Relaxed surfaces of Ge3Te4 (R-3m)

Miller indices refer to the conventional cell with roughly a = 4.0 Å, c = 40.0 Å. A slab's termination, or an adsorbate's site, needn't be the most stable one. Unless it was free, the lattice is the bulk crystal's, which may come from another functional.

A (0001) slab (Ge3Te4), relaxed in RPBE:
7
Lattice="4.0111 0 0 -2.0055 3.4737 0 0 0 24.9556" pbc="T T F"
Te 0 0 6.964
Ge 0 2.316 8.527
Te 2.006 1.158 10.717
Ge 0 0 12.478
Te 0 2.316 14.239
Ge 2.006 1.158 16.429
Te 0 0 17.992

A (0001) slab with CO added as an adsorbate (CGe9OTe12), relaxed in RPBE with the first 15 atoms held:
23
Lattice="0 6.9474 0 -6.0166 3.4737 0 0 0 24.9556" pbc="T T F"
Te 0 0 5.714
Te -2.006 3.474 5.714
Te -4.011 6.947 5.714
Ge -4.011 2.316 7.277
Ge 0 2.316 7.277
Ge -2.006 5.789 7.277
Te -2.006 1.158 9.467
Te -4.011 4.632 9.467
Te 0 4.632 9.467
Ge 0 0 11.228
Ge -2.006 3.474 11.228
Ge -4.011 6.947 11.228
Te -4.011 2.316 12.989
Te 0 2.316 12.989
Te -2.006 5.789 12.989
Ge -4.011 4.631 15.148
Ge 0 4.631 15.148
Ge -2.006 8.103 15.147
Te 0 -0.001 16.713
Te -2.006 3.472 16.712
Te -4.011 6.947 16.713
O -2.061 5.921 21.015
C -1.832 4.861 21.367

A (0001) slab with CO2H added as an adsorbate (CGe9HO2Te12), relaxed in RPBE with the first 15 atoms held:
25
Lattice="0 6.9474 0 -6.0166 3.4737 0 0 0 24.9556" pbc="T T F"
Te 0 0 5.714
Te -2.006 3.474 5.714
Te -4.011 6.947 5.714
Ge -4.011 2.316 7.277
Ge 0 2.316 7.277
Ge -2.006 5.789 7.277
Te -2.006 1.158 9.467
Te -4.011 4.632 9.467
Te 0 4.632 9.467
Ge 0 0 11.228
Ge -2.006 3.474 11.228
Ge -4.011 6.947 11.228
Te -4.011 2.316 12.989
Te 0 2.316 12.989
Te -2.006 5.789 12.989
Ge -3.848 4.752 14.959
Ge -2.093 1.226 15.117
Ge -6.005 7.983 15.123
Te -5.999 3.485 16.663
Te -2.014 3.49 16.718
Te -3.995 6.935 16.715
H -1.062 1.617 18.812
C -0.464 6.745 18.918
O -0.942 0.915 19.488
O -0.249 5.719 19.495

A (0001) slab with CO2H added as an adsorbate (CGe9HO2Te12), relaxed in RPBE with the first 15 atoms held:
25
Lattice="0 6.9474 0 -6.0166 3.4737 0 0 0 24.9556" pbc="T T F"
Te 0 0 5.714
Te -2.006 3.474 5.714
Te -4.011 6.947 5.714
Ge -4.011 2.316 7.277
Ge 0 2.316 7.277
Ge -2.006 5.789 7.277
Te -2.006 1.158 9.467
Te -4.011 4.632 9.467
Te 0 4.632 9.467
Ge 0 0 11.228
Ge -2.006 3.474 11.228
Ge -4.011 6.947 11.228
Te -4.011 2.316 12.989
Te 0 2.316 12.989
Te -2.006 5.789 12.989
Ge -4.004 4.64 14.935
Ge -6.007 8.108 14.935
Te -2.008 3.777 16.84
Te -5.756 10.267 16.839
Te -4.281 6.791 16.853
Ge -2.013 8.1 17.26
C -2.026 8.106 19.349
O -0.897 1.753 19.835
O -2.908 7.653 20.046
H -0.957 1.731 20.815
